Relaxed surfaces of CoAl2 (Fm-3m)

Miller indices refer to the conventional cell with roughly a = 5.6 Å. A slab's termination, or an adsorbate's site, needn't be the most stable one. Unless it was free, the lattice is the bulk crystal's, which may come from another functional.

A (111) slab (10 Al and 5 Co atoms), relaxed in PBEsol:
15
Lattice="3.9632 0 0 -1.9816 3.4323 0 0 0 28.5819" pbc="T T F"
Al 1.982 1.144 7.198
Co 0 0 7.838
Al 0 2.288 8.647
Al 0 0 10.23
Co 0 2.288 11.056
Al 1.982 1.144 11.86
Al 0 2.288 13.479
Co 1.982 1.144 14.291
Al 0 0 15.103
Al 1.982 1.144 16.722
Co 0 0 17.526
Al 0 2.288 18.352
Al 0 0 19.935
Co 0 2.288 20.744
Al 1.982 1.144 21.384

A (110) slab (16 Al and 8 Co atoms), relaxed in PBEsol:
24
Lattice="3.9632 0 0 0 5.6049 0 0 0 27.8913" pbc="T T F"
Co 0 0 7.023
Al 1.982 1.338 7.095
Al 1.982 4.266 7.095
Co 1.982 2.802 8.942
Al 0 1.372 8.996
Al 0 4.233 8.996
Co 0 0 11.002
Al 1.982 1.408 10.956
Al 1.982 4.197 10.956
Al 0 1.408 12.957
Co 1.982 2.802 12.957
Al 0 4.197 12.957
Co 0 0 14.934
Al 1.982 1.395 14.934
Al 1.982 4.21 14.934
Al 0 1.395 16.935
Co 1.982 2.802 16.889
Al 0 4.21 16.935
Co 0 0 18.949
Al 1.982 1.43 18.895
Al 1.982 4.174 18.895
Al 0 1.464 20.796
Al 0 4.141 20.796
Co 1.982 2.802 20.869

A (311) slab (36 Al and 18 Co atoms), relaxed in PBEsol:
54
Lattice="3.9632 0 0 0 13.1446 0 0 0 29.2294" pbc="T T F"
Co 0 0.781 7.34
Al 1.982 2.307 7.436
Al 0 11.376 7.693
Al 1.982 12.889 8.342
Al 0 5.634 8.407
Co 0 3.311 8.494
Co 1.982 10.392 8.613
Al 1.982 7.945 9.113
Al 0 1.222 9.554
Al 0 9.656 9.84
Al 1.982 3.106 9.982
Co 0 7.164 10.126
Co 1.982 0.627 10.647
Al 0 4.724 10.839
Al 1.982 11.361 10.769
Al 1.982 6.542 11.497
Al 0 13.045 11.848
Co 1.982 4.178 12.104
Co 0 10.69 12.084
Al 0 8.295 12.306
Al 1.982 1.836 12.655
Al 0 3.577 13.35
Al 1.982 10.186 13.359
Co 1.982 7.811 13.653
Co 0 1.152 13.855
Al 1.982 5.46 14.123
Al 0 11.87 14.293
Al 0 7.25 14.936
Al 1.982 0.515 15.106
Co 0 4.823 15.374
Co 1.982 11.309 15.576
Al 0 2.398 15.879
Al 1.982 8.933 15.871
Al 1.982 4.139 16.574
Al 0 10.824 16.923
Co 1.982 1.797 17.125
Co 0 8.43 17.146
Al 0 6.074 17.382
Al 1.982 12.578 17.732
Al 0 1.25 18.39
Al 1.982 7.758 18.46
Co 1.982 5.348 18.582
Co 0 11.955 19.103
Al 1.982 2.869 19.247
Al 0 9.464 19.389
Al 0 4.752 19.675
Al 1.982 11.174 20.116
Co 1.982 8.727 20.616
Co 0 2.664 20.736
Al 0 0.341 20.822
Al 1.982 6.23 20.887
Al 0 7.743 21.536
Al 1.982 3.668 21.793
Co 0 5.194 21.889

A (331) slab (20 Al and 10 Co atoms), relaxed in PBEsol:
30
Lattice="3.9632 0 0 1.9816 8.6377 0 0 0 26.2355" pbc="T T F"
Al 1.982 1.34 7.157
Co 3.963 0.022 7.331
Al 3.963 7.346 7.708
Al 3.963 4.469 8.396
Co 1.982 3.158 8.66
Al 3.963 1.779 8.956
Al 1.982 7.767 9.564
Co 3.963 6.356 9.838
Al 1.982 5.016 10.24
Al 1.982 2.284 10.869
Co 3.963 0.927 11.221
Al 3.963 8.168 11.48
Al 3.963 5.472 12.13
Co 1.982 4.1 12.484
Al 3.963 2.759 12.808
Al 1.982 8.607 13.427
Co 3.963 7.266 13.751
Al 1.982 5.893 14.106
Al 1.982 3.197 14.756
Co 3.963 1.801 15.014
Al 1.982 0.443 15.367
Al 3.963 6.349 15.995
Co 1.982 5.01 16.398
Al 3.963 3.598 16.672
Al 3.963 0.948 17.279
Co 3.963 8.207 17.575
Al 1.982 6.896 17.839
Al 1.982 4.02 18.527
Co 3.963 2.706 18.904
Al 1.982 1.387 19.079
